Relaxed structures from a DFT study of Li on Zn's site at the intrinsic stacking fault on (111) in ZnSe (F-43m)

They can include metastable forms and reference structures, such as a clean host or a free molecule. Learned potentials proposed many of the starting structures, and made any amorphous part.

A guest at one site (LiSe96Zn95, charge -1), relaxed in r2SCAN:
192
Lattice="12.0207 -6.9402 0 0 13.8803 0 0 0 26.1967" pbc="T T T"
Se 6.012 -3.47 2.439
Se 10.024 -3.472 2.435
Se 4.001 -0.004 2.435
Se 8.014 0.001 2.443
Se 1.996 3.468 2.435
Se 6.008 3.47 2.439
Se 10.016 3.478 2.435
Se 0 6.943 2.439
Se 4.007 6.941 2.443
Se 8.02 6.936 2.435
Se 2.005 10.418 2.435
Se 0 0.001 2.465
Zn 8.024 -4.632 3.238
Zn 6.001 -1.153 3.243
Zn 10.019 -1.166 3.243
Zn 3.997 2.308 3.238
Zn 8.021 2.321 3.243
Zn 2.002 5.774 3.243
Zn 6.02 5.788 3.243
Zn 0 9.266 3.238
Zn 4 9.261 3.243
Zn 1.969 -1.136 3.257
Zn 0 2.275 3.257
Zn 10.051 5.804 3.257
Se 8.017 -4.628 5.707
Se 2.012 -1.161 5.727
Se 6.012 -1.158 5.71
Se 10.018 -1.153 5.71
Se 0 2.324 5.727
Se 4.004 2.312 5.707
Se 8.011 2.314 5.71
Se 2.002 5.787 5.71
Se 6.009 5.782 5.71
Se 10.008 5.779 5.727
Se 0 9.258 5.707
Se 4.01 9.254 5.71
Zn 10.021 -5.785 6.523
Zn 4.011 -2.315 6.529
Zn 8.017 -2.315 6.518
Zn 1.999 1.155 6.523
Zn 6.007 1.156 6.518
Zn 10.018 1.161 6.518
Zn 0 4.632 6.529
Zn 4.004 4.625 6.518
Zn 8.01 4.625 6.529
Zn 2.003 8.101 6.518
Zn 6.014 8.096 6.518
Zn 0 11.572 6.523
Se 10.016 -5.782 8.986
Se 4.011 -2.315 8.989
Se 8.015 -2.313 8.981
Se 2.004 1.158 8.986
Se 6.009 1.156 8.981
Se 10.017 1.159 8.981
Se 0 4.632 8.989
Se 4.006 4.627 8.981
Se 8.01 4.625 8.989
Se 2.004 8.099 8.981
Se 6.011 8.097 8.981
Se 0 11.567 8.986
Zn 6.014 -3.472 9.805
Zn 10.018 -3.469 9.804
Zn 0 0.001 9.804
Zn 4.007 0 9.804
Zn 8.014 0.001 9.801
Zn 2.003 3.471 9.804
Zn 6.007 3.469 9.805
Zn 10.017 3.471 9.804
Zn 0 6.945 9.805
Zn 4.007 6.941 9.801
Zn 8.014 6.94 9.804
Zn 2.004 10.411 9.804
Se 6.012 -3.47 12.267
Se 10.017 -3.469 12.266
Se 0 0.001 12.267
Se 4.007 0.001 12.266
Se 8.014 0.001 12.264
Se 2.004 3.471 12.266
Se 6.009 3.47 12.267
Se 10.017 3.47 12.266
Se 0 6.943 12.267
Se 4.007 6.941 12.264
Se 8.013 6.941 12.266
Se 2.003 10.41 12.266
Zn 10.017 -5.783 13.093
Zn 4.007 -2.313 13.091
Zn 8.014 -2.312 13.094
Zn 2.003 1.157 13.093
Zn 6.011 1.156 13.094
Zn 10.016 1.157 13.094
Zn 0 4.628 13.091
Zn 4.006 4.628 13.094
Zn 8.013 4.627 13.091
Zn 2.004 8.097 13.094
Zn 6.01 8.097 13.094
Zn 0 11.568 13.093
Se 10.017 -5.783 15.549
Se 4.006 -2.312 15.547
Se 2.003 1.157 15.549
Se 0 4.626 15.547
Se 8.015 4.628 15.547
Se 0 11.568 15.549
Se 8.014 -2.312 15.551
Se 6.011 1.157 15.551
Se 10.017 1.157 15.551
Se 4.007 4.628 15.551
Se 2.004 8.097 15.551
Se 6.01 8.097 15.551
Zn 6.008 -3.468 16.374
Zn 10.018 -3.47 16.376
Zn 0 0.001 16.379
Zn 4.006 0 16.376
Zn 8.014 0.001 16.379
Zn 2.003 3.47 16.376
Zn 6.013 3.472 16.374
Zn 10.017 3.471 16.376
Zn 0 6.938 16.374
Zn 4.007 6.941 16.379
Zn 8.014 6.941 16.376
Zn 2.003 10.411 16.376
Se 6.004 -3.466 18.82
Se 10.018 -3.472 18.822
Se 0 0.001 18.824
Se 4.005 0.001 18.822
Se 8.014 0.001 18.826
Se 2.003 3.469 18.822
Se 6.016 3.474 18.819
Se 10.019 3.472 18.822
Se 0 6.934 18.82
Se 4.007 6.941 18.826
Se 8.016 6.941 18.822
Se 2.002 10.412 18.822
Zn 8.008 -4.623 19.643
Zn 4.012 2.317 19.643
Zn 0 9.248 19.643
Zn 2.002 -1.155 19.661
Zn 6.007 -1.154 19.652
Zn 10.017 -1.16 19.652
Zn 0 2.312 19.661
Zn 8.018 2.316 19.652
Zn 2.004 5.78 19.652
Zn 6.014 5.787 19.652
Zn 10.019 5.785 19.661
Zn 4.003 9.256 19.652
Se 8.004 -4.62 22.082
Se 1.995 -1.151 22.099
Se 6.004 -1.152 22.097
Se 10.017 -1.164 22.097
Se 0 2.304 22.099
Se 4.017 2.32 22.082
Se 8.02 2.318 22.097
Se 2.004 5.777 22.097
Se 6.017 5.788 22.097
Se 10.025 5.789 22.099
Se 0 9.243 22.082
Se 4 9.258 22.097
Zn 3.993 -2.305 22.927
Zn 8.006 -2.314 22.919
Zn 6.013 1.165 22.919
Zn 10.022 1.152 22.919
Zn 0 4.611 22.927
Zn 4.014 4.626 22.92
Zn 8.028 4.636 22.927
Zn 1.998 8.092 22.919
Zn 6.008 8.105 22.92
Zn 10 -5.773 22.953
Zn 2.02 1.167 22.953
Zn 0 11.548 22.953
Se 10.004 -5.775 25.359
Se 3.996 -2.307 25.373
Se 8.003 -2.304 25.367
Se 10.016 1.144 25.367
Se 2.017 1.165 25.359
Se 6.023 1.163 25.367
Se 0 4.615 25.373
Se 4.018 4.636 25.367
Se 8.024 4.633 25.373
Se 2.005 8.084 25.367
Se 5.998 8.103 25.367
Se 0 11.552 25.359
Zn 5.998 -3.462 26.174
Zn 10 -3.504 26.159
Li 0 0.001 26.187
Zn 3.986 0.033 26.159
Zn 8.014 0.001 26.18
Zn 2.021 3.437 26.159
Zn 6.023 3.478 26.174
Zn 10.055 3.473 26.159
Zn 0 6.926 26.174
Zn 4.007 6.941 26.18
Zn 8.035 6.973 26.159
Zn 1.965 10.413 26.159
